Relaxed structures: amorphous SiO2/HfO2 with an oxide layer of 75% Nb and 25% U

Each slab has the added oxide between SiO2 below and HfO2 above. Learned potentials melted, quenched and relaxed it. DFT then relaxed only its middle, for up to 12 steps.

A slab (Hf24Nb6O117Si24U2), relaxed in r2SCAN:
173
Lattice="10.5 0 0 0 10.5 0 0 0 30" pbc="T T F"
O 3.967 4.629 5.227
O 3.258 1.998 5.462
O 1.226 3.705 5.518
O 4.621 7.228 5.56
Si 2.859 3.557 5.822
O 6.643 5.344 5.89
Si 5.016 5.669 5.974
O 6.356 9.007 6.224
O 9.648 1.973 6.291
O 9.304 4.615 6.27
O 8.404 7.239 6.328
O 3.869 9.921 6.279
Si 10.417 3.417 6.501
Si 4.815 8.59 6.494
O 8.76 9.915 6.451
Si 3.644 0.997 6.709
Si 8.084 5.656 6.655
Si 7.81 8.662 6.856
Si 8.967 0.831 7.239
O 5.014 1.647 7.298
O 2.965 3.715 7.434
O 4.716 5.544 7.552
O 7.546 1.38 7.798
O 2.458 1.23 7.851
O 0.539 3.223 8.02
O 4.599 8.04 8.023
O 2.336 6.853 8.207
O 8.011 5.58 8.283
Si 6.07 1.26 8.445
Si 2.073 2.758 8.386
Si 3.93 6.607 8.45
O 9.85 0.458 8.534
O 7.625 8.585 8.49
O 5.637 10.237 8.813
O 10.43 6.488 9.007
O 0.984 8.976 9.099
Si 1.234 7.383 9.299
Si 9.036 5.636 9.58
Si 6.597 9.157 9.61
O 6.361 2.35 9.659
Si 0.155 10.217 9.682
O 2.558 3.106 9.838
O 8.751 4.042 10.012
O 4.158 6.177 9.974
O 6.104 7.812 10.313
O 1.138 0.761 10.422
Si 7.631 2.95 10.561
O 7.136 10.044 10.845
O 1.695 7.264 10.853
O 9.658 9.755 10.875
O 8.757 6.409 11.019
O 8.527 1.708 11.126
Si 4.995 6.981 11.094
Si 2.855 3.066 11.401
Si 8.459 0.139 11.524
O 4.215 3.82 11.703
O 6.866 3.634 11.811
O 4.028 8.052 11.808
Si 1.689 0.619 11.945
O 3.04 1.517 11.902
O 1.53 3.714 12.098
O 5.618 5.919 12.122
Si 2.44 8.022 12.078
O 1.93 9.562 12.295
Si 5.553 4.327 12.418
Si 8.676 6.722 12.622
O 7.391 7.673 12.968
O 0.715 1.285 13.067
O 8.527 10.435 13.113
O 9.958 7.412 13.347
O 2.167 7.326 13.487
O 8.337 5.412 13.589
Nb 1.093 3.057 13.857
O 5.452 4.041 14.008
O 5.433 9.285 14.133
O 2.81 3.146 14.296
O 0.102 4.494 14.518
Nb 6.417 7.813 14.59
Hf 0.829 8.006 14.738
Si 8.886 10.294 14.667
O 5.063 1.43 14.823
O 5.07 6.58 14.867
O 10.4 9.797 15.098
O 7.988 9.074 15.307
O 8.476 1.163 15.42
Nb 4.572 3.095 15.409
Nb 9.117 5.5 15.353
O 0.505 2.129 15.717
O 2.618 9.952 15.716
Hf 4.569 10.221 15.681
O 7.683 6.765 15.971
O 10.282 6.82 15.988
O 2.374 7.355 16.175
O 3.254 4.606 16.362
O 3.108 2.143 16.576
O 5.392 8.486 16.585
O 8.933 4.183 16.696
Hf 1.617 0.821 16.761
O 5.748 3.322 16.829
U 3.977 6.57 16.782
Hf 9.264 2.121 16.904
Nb 8.411 8.398 17.273
O 5.045 0.339 17.56
O 5.42 5.71 17.619
O 7.784 10.003 17.68
O 10.382 0.793 17.956
Hf 2.456 3.66 17.964
O 0.442 3.309 18.236
O 10.009 8.298 18.228
O 7.853 2.542 18.549
O 7.179 7.703 18.598
O 2.224 1.324 18.693
O 3.958 7.875 18.657
Hf 6.024 3.914 18.766
O 2.85 5.499 18.796
U 5.511 9.337 18.822
O 4.1 3.186 18.959
O 7.714 5.104 19.21
Hf 9.51 4.232 19.254
O 0.01 5.812 19.617
Nb 0.596 0.957 20.005
Hf 0.226 7.711 20.047
O 4.09 10.232 19.96
O 1.179 9.812 20.107
O 6.689 10.275 20.074
Hf 3.788 1.641 20.233
O 5.46 5.351 20.24
Hf 3.78 6.597 20.238
O 9.324 0.418 20.314
Hf 7.68 1.473 20.317
Hf 7.154 6.663 20.35
O 5.793 2.478 20.579
O 5.536 7.874 20.724
O 1.989 2.358 20.824
O 9.156 3.009 20.786
O 2.118 7.568 20.805
O 8.905 7.787 20.816
O 0.344 1.405 22.425
O 3.848 1.405 22.43
O 7.345 1.407 22.428
O 0.346 6.654 22.425
O 3.848 6.655 22.428
O 7.341 6.656 22.43
O 0.348 3.93 22.62
O 3.849 3.932 22.621
O 7.343 3.933 22.622
O 0.346 9.182 22.62
O 3.849 9.182 22.621
O 7.344 9.184 22.62
Hf 2.098 2.816 22.908
Hf 5.596 2.815 22.912
Hf 9.095 2.816 22.91
Hf 2.096 8.067 22.907
Hf 5.597 8.065 22.911
Hf 9.095 8.067 22.91
Hf 0.347 0.154 24.01
Hf 3.849 0.151 24.012
Hf 7.347 0.152 24.012
Hf 0.348 5.402 24.009
Hf 3.848 5.402 24.012
Hf 7.345 5.401 24.014
O 2.093 1.447 24.382
O 5.6 1.446 24.388
O 9.098 1.446 24.385
O 2.099 4.254 24.436
O 5.595 4.251 24.443
O 9.096 4.252 24.436
O 2.094 6.696 24.379
O 5.596 6.695 24.386
O 9.098 6.693 24.38
O 2.099 9.506 24.433
O 5.597 9.503 24.439
O 9.095 9.504 24.436

A slab (Hf24Nb6O117Si24U2), relaxed in r2SCAN:
173
Lattice="10.5 0 0 0 10.5 0 0 0 30" pbc="T T F"
O 2.502 4.258 5.075
O 5.231 5.897 5.297
O 10.445 3.09 5.493
Si 3.899 4.96 5.724
O 7.493 2.953 5.919
O 7.966 6.501 5.954
Si 1.437 3.488 6.088
O 4.702 3.563 6.052
Si 9.06 3.06 6.434
Si 6.396 6.218 6.441
O 0.376 6.528 6.467
O 3.147 6.063 6.697
O 2.119 2.193 6.752
Si 6.14 3.351 6.801
Si 9.309 6.097 6.837
O 9.16 4.525 7.078
O 5.918 7.503 7.297
O 1.319 4.409 7.448
O 6.425 4.864 7.378
Si 1.668 5.991 7.387
O 9.197 1.808 7.467
O 5.834 2.175 7.871
O 5.696 10.062 8.035
O 3.481 0.656 8.117
Si 2.323 1.757 8.305
O 9.209 6.753 8.285
Si 5.029 0.92 8.535
Si 6.169 8.598 8.456
O 7.749 8.847 8.648
O 0.892 1.212 8.826
Si 9.854 1.72 8.95
O 1.892 6.64 8.867
O 3.032 2.866 9.271
Si 8.729 7.794 9.4
O 9.938 3.197 9.645
O 5.491 7.945 9.774
O 10.224 8.26 9.872
O 9.283 0.742 10.131
O 5.08 1.269 10.106
Si 0.801 7.028 10.089
O 10.42 5.689 10.271
Si 3.865 2.265 10.551
O 7.833 7.171 10.616
Si 10.295 4.209 10.844
Si 6.254 7.256 11.041
O 2.802 1.308 11.249
O 4.507 3.453 11.366
O 5.724 5.787 11.46
O 1.229 3.939 11.621
O 1.38 7.374 11.579
Si 9.806 0.458 11.667
O 0.796 10.296 11.843
O 9.117 4.208 11.961
Si 4.783 4.755 12.282
O 5.961 8.252 12.268
O 8.7 9.985 12.331
Si 2.27 0.284 12.363
O 3.306 5.458 12.448
O 9.852 1.83 12.544
O 3.385 9.645 12.671
Si 1.921 4.753 12.837
Si 8.963 3.068 13.099
Si 0.667 7.363 13.064
O 9.573 7.701 13.129
O 7.505 2.671 13.49
O 0.835 5.772 13.522
O 2.087 1.225 13.641
Si 8.748 9.031 13.642
Nb 5.103 9.373 13.55
O 5.551 0.631 13.697
O 5.3 4.192 13.677
O 2.16 3.822 14.151
O 1.465 8.177 14.18
O 7.253 8.98 14.359
O 9.651 3.725 14.508
Hf 5.84 2.478 14.591
Si 2.476 2.297 14.735
O 9.465 9.583 14.977
O 4.715 8.615 15.149
O 3.949 2.206 15.276
O 1.281 10.295 15.648
O 1.233 2.375 15.788
O 7.337 1.263 15.915
U 0.377 4.453 15.901
Nb 1.325 8.38 16.132
O 6.337 3.529 16.335
Nb 7.884 9.527 16.291
O 0.154 6.837 16.371
O 2.869 7.547 16.552
O 8.256 7.814 16.854
Nb 0.729 0.814 17.109
O 1.712 4.733 17.107
O 9.174 4.818 17.062
O 9.779 2.326 17.181
Hf 4.744 8.022 17.175
O 6.155 9.58 17.204
U 7.812 2.697 17.263
O 9.235 10.3 17.408
O 5.703 6.396 17.463
O 2.293 1.325 17.795
O 1.414 9.363 17.866
Nb 9.307 6.649 18.072
O 7.133 3.748 18.917
O 7.512 1.204 18.952
O 9.845 8.249 19.029
O 4.152 9.008 18.968
O 0.384 6.059 19.12
O 7.811 6.261 19.107
O 3.733 6.401 19.107
O 4.013 3.915 19.205
Hf 5.587 5.316 19.159
O 0.41 0.682 19.298
O 0.732 3.391 19.306
O 4.16 1.044 19.369
Hf 2.436 10.495 19.427
Hf 2.179 5.04 19.544
O 7.397 9.085 19.507
Hf 9.081 10.248 19.543
Hf 5.798 10.375 19.61
Nb 0.377 2.385 20.746
Hf 4.081 2.571 20.74
O 5.736 6.646 20.683
Hf 3.878 7.728 20.705
Hf 7.516 2.679 20.754
Hf 0.313 7.503 20.798
Hf 7.6 7.555 20.827
O 9.167 1.317 20.886
O 2.182 1.442 20.906
O 5.933 1.379 20.995
O 2.14 6.536 20.985
O 2.242 9.11 20.977
O 5.789 3.932 21.15
O 9.306 3.71 21.206
O 2.326 3.913 21.217
O 9.339 9.133 21.244
O 5.495 9.181 21.208
O 9.228 6.545 21.307
O 0.49 2.741 22.848
O 3.987 2.741 22.848
O 7.489 2.743 22.847
O 0.491 7.991 22.85
O 7.492 7.992 22.85
O 3.988 7.991 22.851
O 0.494 0.017 23.044
O 3.993 0.017 23.044
O 7.494 0.018 23.041
O 0.495 5.268 23.044
O 3.994 5.267 23.044
O 7.495 5.27 23.042
Hf 2.244 4.153 23.334
Hf 5.744 4.154 23.331
Hf 9.244 4.155 23.332
Hf 2.243 9.403 23.335
Hf 5.743 9.405 23.333
Hf 9.243 9.404 23.334
Hf 0.494 1.49 24.432
Hf 3.994 1.49 24.432
Hf 7.495 1.49 24.43
Hf 0.496 6.739 24.434
Hf 3.996 6.738 24.434
Hf 7.495 6.739 24.433
O 2.24 2.783 24.807
O 5.741 2.784 24.803
O 9.241 2.784 24.803
O 2.241 8.033 24.809
O 5.742 8.034 24.805
O 9.244 8.034 24.807
O 2.244 0.341 24.858
O 5.745 0.342 24.857
O 9.244 0.342 24.857
O 2.247 5.591 24.859
O 5.747 5.592 24.858
O 9.245 5.593 24.857

A slab (Hf24Nb6O117Si24U2), relaxed in r2SCAN:
173
Lattice="10.5 0 0 0 10.5 0 0 0 30" pbc="T T F"
O 4.016 4.548 5.292
O 1.372 5.433 5.411
O 9.2 5.596 5.364
O 5.059 8.904 5.373
O 6.581 5.103 5.498
O 3.246 7.139 5.471
O 7.426 7.683 5.537
O 7.062 10.428 5.61
O 5.934 2.507 5.656
O 8.515 2.015 5.759
O 2.529 9.743 5.75
O 0.161 3.307 5.932
Si 2.9 5.617 5.879
Si 7.759 6.128 5.946
Si 5.436 4.038 5.963
Si 3.629 8.592 6.043
Si 6.535 8.962 6.039
O 0.315 0.647 6.062
Si 0.003 4.905 6.085
Si 7.073 1.446 6.189
Si 9.963 1.967 6.462
Si 1.467 10.311 6.835
O 2.956 5.472 7.505
O 5.168 4.098 7.579
O 7.894 6.068 7.557
O 0.84 8.974 7.553
O 10.377 5.223 7.684
O 3.792 8.636 7.679
O 6.391 8.9 7.678
O 7.075 1.338 7.808
O 2.117 0.875 7.909
O 5.305 6.587 8.038
O 9.82 1.981 8.082
Si 4.356 5.309 8.303
O 4.625 1.343 8.387
Si 5.158 8.145 8.42
Si 9.157 5.873 8.537
Si 6.082 1.53 9.037
O 9.601 7.408 8.976
Si 10.491 8.785 8.978
Si 3.203 1.062 9.112
O 9.654 10.195 9.349
O 6.346 3.038 9.528
Si 9.703 1.361 9.559
O 8.64 4.826 9.666
O 4.365 5.102 9.901
O 5.165 8.258 9.987
O 3.131 10.227 10.023
O 1.103 8.521 10.125
O 3.167 2.28 10.211
O 6.287 0.49 10.266
Si 7.643 3.678 10.259
O 8.58 2.295 10.366
O 0.522 1.618 10.48
Si 2.203 9.307 10.992
Si 5.156 4.986 11.337
O 6.742 4.505 11.379
Si 4.796 8.035 11.538
O 3.203 8.284 11.741
Si 3.591 2.417 11.789
Si 5.987 0.302 11.857
Si 0.884 1.267 12.024
O 5.132 6.502 11.975
O 1.413 10.243 12.044
O 4.24 3.869 12.113
O 4.707 1.282 12.199
O 5.652 9.243 12.222
O 2.138 2.199 12.582
O 7.344 0.664 12.682
O 10.051 1.444 12.928
Si 8.623 1.042 13.648
O 9.572 6.531 14.224
O 8.104 2.311 14.502
O 8.943 10.225 14.56
O 1.722 9.703 14.658
O 4.739 9.766 14.762
O 3.001 4.21 15.269
O 0.056 4.316 15.431
O 6.933 4.814 15.412
Hf 1.384 2.9 15.652
Nb 0.183 9.862 15.665
Nb 10.045 6.167 15.818
O 6.612 7.779 15.798
O 3.069 1.375 15.91
U 6.483 9.626 15.875
O 0.294 1.241 16.029
Nb 7.09 3.005 16.004
Nb 3.219 10.114 15.964
O 6.392 1.053 16.113
O 10.261 8.163 16.201
O 1.627 6.308 16.508
Nb 3.049 5.238 16.783
O 4.723 6.257 16.772
Nb 6.55 5.784 17.042
O 8.44 6.212 16.991
O 8.271 9.549 17.104
O 8.361 3.216 17.218
O 5.568 3.725 17.166
O 4.728 9.472 17.197
O 1.758 9.59 17.165
O 1.787 3.652 17.38
O 6.625 7.485 18.667
O 3.363 4.943 18.865
O 6.793 4.976 18.886
O 3.241 7.626 18.938
O 10.273 7.585 18.912
U 8.524 8.757 18.972
O 10.221 10.061 18.96
O 10.312 2.295 19.054
O 3.324 2.412 19.123
O 6.81 2.363 19.133
O 10.283 4.8 19.095
O 6.737 9.999 19.085
Hf 1.565 8.845 19.214
O 3.256 10.111 19.208
Hf 5.063 3.439 19.281
Hf 8.621 3.426 19.337
Hf 4.907 8.846 19.263
Hf 1.491 3.45 19.385
Hf 3.259 6.222 20.482
Hf 6.712 6.184 20.534
Hf 10.279 6.177 20.505
Hf 6.79 0.915 20.58
Hf 10.289 0.873 20.556
Hf 3.31 0.989 20.612
O 8.45 7.325 20.596
O 1.503 7.291 20.682
O 5.028 7.32 20.715
O 5.072 2.043 20.85
O 8.569 2.018 20.844
O 1.518 2.009 20.863
O 5.062 4.76 20.905
O 8.541 9.973 20.916
O 1.601 4.784 20.963
O 8.448 4.779 20.952
O 1.429 9.964 20.967
O 5.048 10.01 21.001
O 3.274 5.891 22.646
O 6.776 5.892 22.646
O 10.274 5.891 22.645
O 3.273 0.644 22.658
O 6.776 0.642 22.656
O 10.273 0.643 22.661
O 3.274 3.363 22.845
O 6.772 3.364 22.846
O 10.273 3.364 22.847
O 6.773 8.616 22.849
O 3.274 8.617 22.85
O 10.274 8.616 22.851
Hf 1.524 4.478 23.127
Hf 5.023 4.477 23.13
Hf 8.522 4.478 23.128
Hf 1.524 9.731 23.143
Hf 5.025 9.729 23.14
Hf 8.524 9.73 23.141
Hf 3.273 1.894 24.24
Hf 6.773 1.892 24.239
Hf 10.272 1.896 24.241
Hf 3.273 7.139 24.232
Hf 6.773 7.139 24.232
Hf 10.273 7.138 24.232
O 1.525 0.597 24.617
O 5.028 0.595 24.614
O 8.522 0.597 24.617
O 1.523 5.843 24.602
O 5.025 5.843 24.603
O 8.526 5.844 24.602
O 1.524 3.039 24.657
O 5.022 3.037 24.66
O 8.521 3.039 24.658
O 1.524 8.283 24.661
O 5.022 8.283 24.662
O 8.521 8.284 24.661

A slab (Hf24Nb6O117Si24U2), relaxed in r2SCAN:
173
Lattice="10.5 0 0 0 10.5 0 0 0 30" pbc="T T F"
O 6.726 3.791 5.102
O 4.233 2.712 5.172
O 1.91 1.123 5.562
O 9.252 4.657 5.598
Si 5.255 3.833 5.787
O 4.84 5.424 5.766
O 0.233 6.815 5.915
O 0.331 9.541 5.937
Si 3.357 1.663 6.088
Si 7.985 3.82 6.13
O 4.16 0.255 6.316
O 8.288 2.269 6.449
O 8.543 8.26 6.391
Si 10.364 5.351 6.554
Si 10.164 8.204 6.55
Si 1.011 0.326 6.663
O 1.026 4.237 6.697
O 6.202 9.382 6.79
O 4.175 7.852 6.922
Si 4.406 6.244 7.132
Si 4.647 9.438 7.169
O 10.489 1.35 7.369
O 2.946 2.609 7.369
O 5.408 3.419 7.384
Si 7.622 9.087 7.444
O 7.623 4.59 7.52
O 3.037 5.492 7.522
Si 8.918 1.454 7.687
Si 2.288 4.052 7.698
O 8.337 10.475 7.78
O 1.908 10.267 7.887
O 9.9 5.67 8.086
O 10.433 8.205 8.164
O 5.475 5.844 8.34
Si 6.268 4.406 8.373
O 4.267 9.809 8.71
O 7.386 8.302 8.829
O 8.599 2.178 9.084
Si 10.288 6.881 9.092
Si 2.779 10.218 9.223
O 2.209 3.892 9.304
O 2.595 1.191 9.806
O 6.715 3.867 9.812
O 9.003 6.842 10.085
O 0.913 6.837 10.24
Si 7.649 7.664 10.248
O 2.416 9.086 10.303
Si 2.329 2.67 10.366
Si 7.732 2.717 10.411
O 6.515 6.638 10.733
O 0.87 2.757 11.028
O 6.623 1.737 11.163
O 3.628 2.769 11.368
O 8.866 3.317 11.478
O 7.813 8.749 11.454
Si 2.964 8.748 11.808
Si 0.553 6.841 11.862
Si 10.412 3.637 11.995
O 4.232 7.724 11.971
O 0.235 5.244 12.085
O 5.156 4.795 12.199
O 3.5 10.234 12.294
Nb 5.574 6.436 12.354
O 1.766 7.796 12.433
U 4.848 1.514 12.511
O 9.804 7.583 12.651
Si 8.35 8.215 12.898
O 0.409 3.06 13.437
O 7.266 7.059 13.433
O 5.882 0.03 13.485
O 6.317 2.642 13.732
O 2.658 5.001 13.755
O 3.572 2.1 13.932
O 8.228 9.42 13.988
Hf 1.967 3.301 14.578
O 4.978 6.109 14.572
Si 6.842 9.973 14.684
Si 3.366 5.86 14.917
O 2.829 7.361 15.189
Nb 7.257 2.949 15.262
O 7.561 4.764 15.267
O 9.066 2.174 15.413
O 6.142 8.731 15.448
O 7.014 0.665 15.766
U 6.679 6.718 15.772
O 0.492 4.063 15.949
O 1.643 1.875 16.189
O 3.022 4.863 16.193
Si 2.031 7.887 16.51
O 1.737 9.435 16.502
O 5.995 2.911 16.623
O 8.228 7.175 16.585
O 0.782 6.887 16.75
Nb 10.316 2.358 16.785
O 4.181 0.435 17.171
Hf 1.354 5.133 17.424
O 5.458 6.674 17.408
Hf 5.933 1.133 17.501
Hf 2.317 0.422 17.674
O 8.661 3.279 17.742
O 3.003 7.509 17.802
O 10.46 0.748 17.851
O 0.536 3.403 18.43
O 7.449 0.776 18.813
O 2.648 4.984 19.001
Nb 4.367 7.123 19.027
O 5.376 2.163 19.2
O 0.022 5.686 19.171
O 5.258 8.701 19.183
O 8.031 8.665 19.232
O 2.557 1.984 19.258
O 8.064 5.613 19.271
Nb 9.262 3.91 19.358
O 10.445 8.723 19.366
O 2.454 9.856 19.378
Hf 9.265 0.013 19.462
O 5.114 5.291 19.454
Hf 3.946 3.513 19.743
Nb 9.171 7.209 19.805
O 9.653 1.992 19.975
O 2.722 7.169 20.499
O 7.778 3.555 20.622
Hf 6.73 1.685 20.703
Hf 1.117 2.137 20.666
Hf 1.548 5.462 20.739
Hf 1.492 8.853 20.667
Hf 6.622 5.339 20.786
Hf 6.595 8.956 20.762
O 8.024 0.045 21.112
O 0.424 0.174 21.117
O 0.068 3.926 21.132
O 5.455 0.14 21.223
O 2.575 3.689 21.193
O 0.149 7.098 21.232
O 5.461 7.143 21.161
O 8.004 7.157 21.242
O 5.364 3.617 21.283
O 1.322 1.924 22.868
O 6.572 1.927 22.867
O 1.32 5.415 22.869
O 6.571 5.417 22.869
O 1.318 8.915 22.865
O 6.568 8.92 22.864
O 4.045 1.917 23.068
O 9.293 1.918 23.062
O 4.042 5.415 23.068
O 9.292 5.417 23.065
O 4.04 8.913 23.062
O 9.291 8.918 23.056
Hf 5.154 0.165 23.349
Hf 10.406 0.168 23.347
Hf 10.405 7.167 23.348
Hf 5.159 3.667 23.355
Hf 10.409 3.668 23.352
Hf 5.154 7.165 23.351
Hf 7.819 8.917 24.447
Hf 2.57 1.914 24.455
Hf 7.82 1.916 24.451
Hf 2.569 5.412 24.456
Hf 7.82 5.417 24.454
Hf 2.567 8.911 24.452
O 1.272 0.168 24.821
O 6.523 0.171 24.821
O 1.275 3.667 24.829
O 6.526 3.67 24.831
O 1.272 7.164 24.824
O 6.524 7.171 24.822
O 3.712 0.159 24.875
O 8.964 0.165 24.872
O 3.718 3.663 24.881
O 8.968 3.665 24.875
O 3.713 7.164 24.879
O 8.965 7.17 24.873

A slab (Hf24Nb6O117Si24U2), relaxed in r2SCAN:
173
Lattice="10.5 0 0 0 10.5 0 0 0 31" pbc="T T F"
O 2.177 1.953 5.443
O 4.917 3.121 5.705
O 10.025 1.533 5.861
O 7.594 2.522 5.957
O 1.139 9.95 5.963
O 7.888 10.375 6.09
Si 1.027 1.058 6.221
Si 3.613 2.255 6.216
O 4.228 0.771 6.39
Si 8.544 1.323 6.506
Si 6.32 3.353 6.542
O 6.665 4.953 6.549
O 7.317 7.693 6.487
O 0.892 7.412 6.702
O 9.104 5.886 6.823
O 3.289 8.769 6.841
O 0.946 4.78 7.044
Si 1.653 8.799 7.01
Si 7.544 6.204 7.13
Si 7.343 9.203 7.09
Si 0.102 6.146 7.351
Si 4.272 9.977 7.36
O 3.107 3.1 7.516
O 5.803 9.532 7.482
O 1.308 1.248 7.827
O 6.145 2.661 8.021
Si 2.081 4.221 8.051
O 8.712 1.345 8.15
O 3.034 5.487 8.407
O 8.376 9.32 8.37
O 1.35 9.315 8.552
O 3.615 0.023 8.745
O 7.179 6.339 8.709
Si 2.012 0.276 8.938
O 10.498 6.438 8.931
Si 8.544 0.18 9.274
O 1.526 3.732 9.515
Si 6.044 3.079 9.577
O 5.195 4.431 9.567
Si 4.051 5.567 9.643
O 4.813 6.977 9.597
Si 6.386 6.881 10.036
O 9.914 10.412 10.009
O 7.374 0.36 10.325
O 7.522 3.279 10.262
O 1.683 0.92 10.392
O 5.29 1.989 10.512
O 6.798 8.372 10.464
Si 10.198 6.514 10.567
O 8.684 6.101 10.904
Si 1.821 4.385 10.982
O 3.173 5.28 10.963
Si 0.207 0.813 11.075
O 9.718 2.102 11.285
O 0.615 5.389 11.33
O 10.438 7.939 11.363
Si 7.061 9.635 11.383
O 6.28 6.072 11.471
Si 8.27 2.758 11.615
Si 5.621 1.39 11.984
O 2.055 3.21 12.105
O 5.755 10.267 12.117
O 8.342 9.407 12.326
O 0.301 10.395 12.377
O 7.128 1.912 12.477
Si 9.939 9.006 12.511
O 8.569 3.978 12.635
Nb 7.755 5.679 12.62
O 4.393 1.875 12.898
Si 3.212 2.928 13.227
O 3.905 4.368 13.545
O 8.737 6.865 13.478
O 10.214 8.707 14.068
O 9.909 2.148 14.218
O 6.7 5.324 14.395
O 2.476 2.297 14.557
Si 3.456 5.089 14.941
O 1.874 4.941 15.003
Nb 8.375 1.711 15.221
O 4.075 6.594 15.193
O 6.855 2.801 15.253
Hf 0.392 3.59 15.316
O 9.696 5.079 15.4
U 9.77 7.261 15.55
O 7.647 0.164 15.938
O 1.234 7.65 15.901
O 4.386 4.15 16.007
Nb 6.266 4.481 15.954
O 8.05 7.455 16.011
O 1.936 0.059 16.34
O 4.717 1.15 16.351
Nb 2.889 1.548 16.381
O 9.214 2.523 16.619
O 5.557 8.788 16.715
O 1.564 2.951 16.858
Nb 4.52 7.257 16.945
O 6.03 6.117 17.196
Hf 6.066 0.107 17.291
O 10.094 9.172 17.314
O 7.203 4.092 17.646
O 3.186 6.06 17.652
O 10.297 6.611 17.723
U 1.333 8.771 17.702
O 3.212 8.656 17.797
O 2.99 1.642 18.448
O 10.23 4.106 18.392
O 7.174 1.349 18.495
Hf 8.558 2.882 18.688
O 10.248 1.579 18.831
Hf 1.311 2.849 18.886
Hf 6.667 5.64 19.211
O 5.22 10.3 19.244
Nb 10.072 5.803 19.337
O 5.029 7.206 19.25
O 8.445 7.093 19.394
Hf 3.37 5.623 19.549
O 1.433 7.243 19.479
O 5.044 4.599 19.644
O 1.412 9.925 19.706
O 1.695 4.585 19.812
O 8.38 4.647 19.833
O 8.533 9.965 20.056
Hf 3.452 0.696 20.299
Hf 6.791 0.621 20.433
Hf 10.218 0.454 20.526
O 8.469 2.041 20.645
O 5.048 1.846 20.749
O 1.617 1.891 20.692
Hf 5.065 8.014 21.096
Hf 8.472 8.127 21.097
O 6.684 6.502 21.248
Hf 1.607 8.217 21.171
O 3.429 9.271 21.162
O 10.216 6.424 21.252
O 3.297 6.624 21.328
O 6.643 9.181 21.361
O 10.31 9.052 21.521
O 3.292 3.835 22.174
O 6.772 3.81 22.233
O 10.297 3.782 22.212
O 3.263 1.24 22.415
O 10.255 1.241 22.417
O 6.84 1.26 22.444
Hf 1.556 2.824 22.63
Hf 5.034 2.813 22.616
Hf 8.516 2.839 22.633
O 1.513 7.257 23.033
O 5.015 7.256 23.027
O 8.527 7.253 23.032
Hf 3.284 5.723 23.23
Hf 6.789 5.72 23.229
Hf 10.285 5.719 23.231
O 1.533 4.734 23.728
O 5.035 4.737 23.727
O 8.533 4.73 23.737
O 1.518 9.827 23.709
O 5.023 9.829 23.698
O 8.518 9.823 23.712
Hf 3.265 0.428 24.247
Hf 6.766 0.428 24.258
Hf 10.263 0.426 24.257
O 1.523 1.764 24.412
O 5.022 1.764 24.414
O 8.524 1.76 24.43
Hf 1.52 8.159 24.838
Hf 5.021 8.164 24.833
Hf 8.524 8.156 24.84
O 3.274 6.909 24.97
O 6.774 6.911 24.968
O 10.275 6.905 24.977
O 3.276 9.35 25.55
O 6.764 9.349 25.558
O 10.27 9.346 25.558
